Relaxed surfaces of Te2SnGe (P63mc)

Miller indices refer to the conventional cell with roughly a = 4.2 Å, c = 17.5 Å. A slab's termination, or an adsorbate's site, needn't be the most stable one. Unless it was free, the lattice is the bulk crystal's, which may come from another functional.

A (0001) slab (2 Ge, 2 Sn and 4 Te atoms), relaxed in r2SCAN with the first 4 atoms held:
8
Lattice="4.1663 0 0 -2.0831 3.6081 0 0 0 28.0602" pbc="T T F"
Ge 2.083 1.203 10.829
Te 0 2.405 12.232
Te 2.083 1.203 15.828
Sn 0 0 17.472
Te 0 2.405 7.154
Sn 0 0 8.795
Ge 0 2.405 19.504
Te 2.083 1.203 20.902

A (10-10) slab (6 Ge, 6 Sn and 12 Te atoms), relaxed in r2SCAN:
24
Lattice="4.1663 0 0 0 17.376 0 0 0 25.1043" pbc="T T F"
Sn 0 1.887 7.411
Te 2.083 5.139 8.288
Te 2.083 0.056 8.354
Ge 2.083 12.24 8.805
Te 0 8.674 9.208
Ge 0 3.858 9.393
Te 0 13.758 9.801
Sn 2.083 10.04 10.468
Sn 2.083 1.549 10.845
Te 0 5.023 11.828
Ge 0 12.316 12.097
Te 0 17.325 12.107
Ge 2.083 3.628 13.007
Te 2.083 8.637 12.998
Te 2.083 13.711 13.277
Sn 0 10.237 14.259
Sn 0 1.352 14.636
Te 2.083 5.07 15.304
Ge 2.083 12.546 15.712
Te 2.083 17.362 15.897
Ge 0 3.552 16.3
Te 0 8.744 16.75
Te 0 13.827 16.816
Sn 2.083 10.575 17.693

A (1 1 -2 10) slab (16 Ge, 16 Sn and 32 Te atoms), relaxed in r2SCAN with the first 24 atoms held:
64
Lattice="7.2162 0 0 0 27.1269 0 0 0 27.5308" pbc="T T F"
Te 6.014 1.648 12.385
Sn 0 9.804 12.406
Te 4.811 15.212 12.385
Sn 3.608 23.367 12.406
Te 1.203 7.151 12.477
Te 2.405 20.714 12.477
Ge 6.014 12.713 12.642
Ge 4.811 26.277 12.642
Te 2.405 0.048 13.719
Sn 3.608 8.204 13.74
Te 1.203 13.612 13.719
Sn 0 21.768 13.74
Te 4.811 5.551 13.812
Te 6.014 19.115 13.812
Ge 2.405 11.113 13.976
Ge 1.203 24.677 13.976
Te 1.203 3.951 15.146
Sn 0 6.604 15.075
Te 4.811 12.012 15.053
Te 2.405 17.515 15.146
Sn 3.608 20.168 15.075
Te 6.014 25.576 15.053
Ge 6.014 9.514 15.31
Ge 4.811 23.077 15.31
Te 2.553 0.203 7.077
Te 1.055 13.766 7.077
Te 4.655 12.045 8.418
Te 6.17 25.609 8.418
Sn 0.38 1.085 8.64
Sn 3.228 14.648 8.64
Sn 7.114 13.033 9.499
Sn 3.71 26.597 9.499
Te 1.137 10.422 9.797
Te 2.471 23.986 9.797
Ge 4.573 2.052 10.076
Ge 6.251 15.616 10.076
Sn 3.577 11.42 11.037
Sn 0.031 24.984 11.037
Te 2.429 3.165 11.145
Te 4.8 8.757 11.141
Te 1.179 16.728 11.145
Te 6.024 22.32 11.141
Ge 1.2 0.835 11.378
Ge 2.408 14.398 11.378
Sn 3.629 4.822 16.367
Te 1.216 10.453 16.375
Sn 7.196 18.385 16.367
Te 2.392 24.016 16.375
Ge 2.432 7.978 16.606
Ge 1.176 21.542 16.606
Te 4.767 2.293 16.674
Te 6.058 15.856 16.674
Sn 6.978 3.694 17.742
Te 4.857 8.844 17.696
Sn 3.847 17.257 17.742
Te 5.967 22.407 17.696
Ge 6.109 6.42 18.068
Ge 4.715 19.983 18.068
Ge 2.745 4.962 19.016
Te 1.302 7.315 19.023
Ge 0.863 18.525 19.016
Te 2.306 20.878 19.023
Te 4.888 5.776 20.308
Te 5.936 19.34 20.308

A (10-17) slab (12 Ge, 12 Sn and 24 Te atoms), relaxed in r2SCAN with the first 29 atoms held:
48
Lattice="4.1663 0 0 2.0831 30.6566 0 0 0 30.7455" pbc="T T F"
Ge 4.166 3.04 11.543
Te 4.166 11.818 11.571
Te 4.166 20.649 11.676
Sn 2.083 13.741 12.244
Ge 4.166 15.891 13.247
Te 4.166 24.669 13.275
Sn 4.166 27.583 13.267
Te 2.083 2.844 13.38
Ge 2.083 0.067 13.588
Te 2.083 8.845 13.616
Te 2.083 17.677 13.721
Sn 4.166 10.768 14.289
Ge 2.083 12.918 15.292
Te 2.083 21.697 15.32
Sn 2.083 24.61 15.312
Te 2.083 30.528 15.425
Ge 2.083 27.751 15.633
Te 4.166 5.873 15.661
Te 4.166 14.704 15.766
Sn 2.083 7.796 16.334
Ge 4.166 9.946 17.337
Te 4.166 18.724 17.365
Sn 4.166 21.638 17.357
Te 4.166 27.555 17.47
Te 2.083 2.9 17.706
Ge 4.166 24.778 17.678
Te 2.083 11.732 17.811
Sn 4.166 4.823 18.379
Ge 2.083 6.973 19.382
Te 4.166 3.576 7.18
Te 4.166 17.973 7.551
Sn 2.083 19.77 8.522
Sn 2.083 3.297 9.038
Te 2.083 0.237 9.061
Ge 4.166 22.106 9.247
Te 2.083 14.782 9.522
Te 2.083 23.683 9.886
Sn 4.166 16.707 10.198
Sn 4.166 0.186 11.018
Ge 2.083 18.915 11.23
Te 2.083 27.869 11.243
Sn 2.083 18.97 19.427
Te 2.083 24.573 19.512
Te 4.166 8.774 19.803
Ge 2.083 21.816 19.778
Te 4.166 21.563 21.547
Ge 4.166 18.737 21.847
Te 2.083 18.669 23.535

A (10-17) slab (12 Ge, 12 Sn and 24 Te atoms), relaxed in r2SCAN with the first 29 atoms held:
48
Lattice="4.1663 0 0 2.0831 30.6566 0 0 0 30.7455" pbc="T T F"
Ge 4.166 3.04 11.543
Te 4.166 11.818 11.571
Te 4.166 20.649 11.676
Sn 2.083 13.741 12.244
Ge 4.166 15.891 13.247
Te 4.166 24.669 13.275
Sn 4.166 27.583 13.267
Te 2.083 2.844 13.38
Ge 2.083 0.067 13.588
Te 2.083 8.845 13.616
Te 2.083 17.677 13.721
Sn 4.166 10.768 14.289
Ge 2.083 12.918 15.292
Te 2.083 21.697 15.32
Sn 2.083 24.61 15.312
Te 2.083 30.528 15.425
Ge 2.083 27.751 15.633
Te 4.166 5.873 15.661
Te 4.166 14.704 15.766
Sn 2.083 7.796 16.334
Ge 4.166 9.946 17.337
Te 4.166 18.724 17.365
Sn 4.166 21.638 17.357
Te 4.166 27.555 17.47
Te 2.083 2.9 17.706
Ge 4.166 24.778 17.678
Te 2.083 11.732 17.811
Sn 4.166 4.823 18.379
Ge 2.083 6.973 19.382
Te 4.166 3.508 7.184
Te 4.166 17.979 7.549
Sn 2.083 19.782 8.504
Sn 2.083 3.207 9.036
Te 2.083 0.171 9.055
Ge 4.166 22.121 9.258
Te 2.083 14.788 9.521
Te 2.083 23.699 9.901
Sn 4.166 16.71 10.198
Sn 4.166 0.162 11.018
Ge 2.083 18.92 11.214
Te 2.083 27.853 11.241
Sn 2.083 18.971 19.426
Te 2.083 24.584 19.51
Te 4.166 8.768 19.802
Ge 2.083 21.82 19.78
Te 4.166 21.578 21.55
Ge 4.166 18.757 21.858
Te 2.083 18.698 23.547
